Relaxed surfaces of In3SbS6 (P21/m)

Miller indices refer to the conventional cell with roughly a = 10.9 Å, b = 3.9 Å, c = 13.0 Å, beta = 112.5°. A slab's termination, or an adsorbate's site, needn't be the most stable one. Unless it was free, the lattice is the bulk crystal's, which may come from another functional.

A (101) slab (12 In, 24 S and 4 Sb atoms), relaxed in r2SCAN with the first 10 atoms held:
40
Lattice="3.879 0 0 0 19.7554 0 0 0 26.9565" pbc="T T F"
S 0.97 6.953 11.77
S 2.909 0.488 11.854
S 2.909 10.007 11.902
S 2.909 4.078 12.047
Sb 2.909 6.159 13.435
Sb 0.97 2.619 13.522
S 0.97 4.7 14.909
S 0.97 8.289 15.103
S 0.97 18.526 15.055
S 2.909 1.825 15.186
S 0.97 15.355 7.826
Sb 2.909 16.938 7.893
S 0.97 19.556 8.609
S 2.909 6.361 8.721
S 0.97 9.824 8.691
S 0.97 3.024 8.962
In 2.909 1.415 9.422
In 2.909 8.631 9.768
In 0.97 5.272 9.946
S 2.909 13.035 10.087
S 2.909 16.986 10.418
In 0.97 11.343 10.732
In 0.97 18.684 10.99
In 2.909 14.592 11.946
S 0.97 15.729 13.005
S 2.909 12.804 13.951
In 0.97 13.941 15.011
In 2.909 9.849 15.966
In 2.909 17.19 16.225
S 0.97 11.547 16.538
S 0.97 15.498 16.87
In 2.909 3.506 17.011
In 0.97 0.147 17.188
In 0.97 7.363 17.534
S 2.909 5.753 17.995
S 0.97 2.417 18.235
S 2.909 8.977 18.348
S 2.909 18.709 18.265
Sb 0.97 11.595 19.063
S 2.909 13.178 19.13

A (101) slab (12 In, 24 S and 4 Sb atoms), relaxed in r2SCAN with the first 12 atoms held:
40
Lattice="3.879 0 0 0 19.7554 0 0 0 26.7829" pbc="T T F"
S 2.909 8.12 11.622
S 0.97 17.93 11.684
S 2.909 1.23 11.815
S 2.909 11.466 11.767
S 2.909 15.055 11.96
Sb 2.909 17.137 13.348
Sb 0.97 13.596 13.435
S 0.97 15.678 14.823
S 0.97 9.748 14.968
S 0.97 19.267 15.016
S 2.909 12.803 15.099
S 0.97 2.858 15.161
Sb 0.97 5.155 6.891
S 2.909 3.918 7.928
S 0.97 6.973 8.442
S 0.97 1.005 8.715
S 0.97 10.523 8.701
S 2.909 17.229 8.666
S 0.97 13.858 8.899
In 2.909 12.171 9.334
In 2.909 19.462 9.718
In 0.97 16.093 9.913
In 2.909 6.115 10.134
In 0.97 2.425 10.824
In 0.97 9.775 11.104
S 0.97 4.813 11.264
S 2.909 6.164 15.519
In 2.909 1.203 15.679
In 2.909 8.553 15.959
In 0.97 4.863 16.648
In 2.909 14.64 16.87
In 0.97 11.271 17.065
In 0.97 18.562 17.449
S 2.909 16.875 17.884
S 2.909 0.455 18.082
S 2.909 9.973 18.068
S 0.97 13.504 18.117
S 2.909 4.005 18.341
S 0.97 7.06 18.854
Sb 2.909 5.822 19.892

A (201) slab (36 In, 72 S and 12 Sb atoms), relaxed in r2SCAN with the first 52 atoms held:
120
Lattice="7.758 0 0 0 31.3651 0 0 0 28.0642" pbc="T T F"
S 0.97 6.528 11.53
S 4.849 6.528 11.53
S 0.97 22.43 11.926
S 4.849 22.43 11.926
In 2.909 20.74 12.036
In 6.788 20.74 12.036
S 2.909 9.495 12.269
S 6.788 9.495 12.269
Sb 0.97 1.932 12.38
Sb 4.849 1.932 12.38
S 2.909 25.766 12.398
S 6.788 25.766 12.398
Sb 2.909 5.418 13.002
Sb 6.788 5.418 13.002
S 0.97 12.949 12.984
S 4.849 12.949 12.984
S 0.97 29.22 13.114
S 4.849 29.22 13.114
In 0.97 17.975 13.346
In 4.849 17.975 13.346
In 0.97 24.436 13.383
In 4.849 24.436 13.383
S 2.909 16.285 13.456
S 6.788 16.285 13.456
S 2.909 0.821 13.853
S 6.788 0.821 13.853
In 2.909 27.789 13.854
In 6.788 27.789 13.854
S 0.97 3.694 14.156
S 4.849 3.694 14.156
S 2.909 19.535 14.267
S 6.788 19.535 14.267
S 0.97 7.172 15.062
S 4.849 7.172 15.062
S 2.909 23.013 15.173
S 6.788 23.013 15.173
S 0.97 25.885 15.476
S 4.849 25.885 15.476
In 0.97 30.283 15.474
In 4.849 30.283 15.474
In 2.909 2.271 15.946
In 6.788 2.271 15.946
S 0.97 10.422 15.872
S 4.849 10.422 15.872
In 2.909 8.732 15.982
In 6.788 8.732 15.982
S 2.909 28.852 16.215
S 6.788 28.852 16.215
Sb 0.97 21.289 16.326
Sb 4.849 21.289 16.326
S 0.97 0.941 16.93
S 4.849 0.941 16.93
S 0.947 0.08 6.755
S 4.872 0.08 6.755
In 6.788 1.474 7.82
In 2.909 1.529 7.865
S 0.966 3.225 7.854
S 4.852 3.225 7.854
S 2.909 6.497 8.428
S 6.788 6.49 8.433
S 2.909 28.081 8.409
Sb 0.97 14.134 8.554
Sb 4.848 14.134 8.554
In 1.3 29.884 8.641
In 4.518 29.884 8.641
S 0.968 9.947 9.254
S 4.85 9.947 9.254
In 0.975 5.124 9.421
In 4.844 5.124 9.421
S 2.909 12.736 9.385
S 6.788 12.738 9.387
In 2.909 8.465 9.91
In 6.788 8.46 9.913
S 6.788 29.791 9.866
S 2.909 0.074 9.954
S 6.788 0.482 10.18
S 0.971 15.579 10.422
S 4.847 15.579 10.422
S 0.969 19.204 11.131
S 4.85 19.204 11.131
S 2.909 3.671 11.185
S 6.788 3.652 11.188
In 0.97 10.886 11.656
In 4.849 10.886 11.656
In 2.909 14.358 11.919
In 6.788 14.36 11.918
S 2.909 13.571 16.691
S 6.788 13.553 16.694
S 0.941 17.269 16.678
S 4.878 17.269 16.678
Sb 6.788 24.908 16.739
Sb 2.909 24.534 17.116
In 0.97 6.026 17.318
In 4.849 6.026 17.318
S 2.909 4.283 17.367
S 6.788 4.283 17.365
In 2.909 15.911 17.354
In 6.788 15.872 17.386
S 2.909 19.915 17.538
In 0.974 12.149 17.681
In 4.845 12.149 17.681
S 6.788 20.357 17.886
S 2.909 7.529 18.218
S 6.788 7.528 18.219
S 1.157 22.986 18.228
S 4.661 22.986 18.228
In 0.945 18.268 19.149
In 4.873 18.268 19.149
S 2.909 10.968 19.158
S 6.788 10.961 19.156
In 2.909 21.265 19.61
S 2.909 16.748 19.74
S 6.788 16.755 19.789
S 0.966 13.861 20.147
S 4.852 13.861 20.147
In 6.788 21.997 20.44
S 1.048 20.113 20.8
S 4.771 20.113 20.8
Sb 2.909 12.492 20.997
Sb 6.788 12.478 20.996
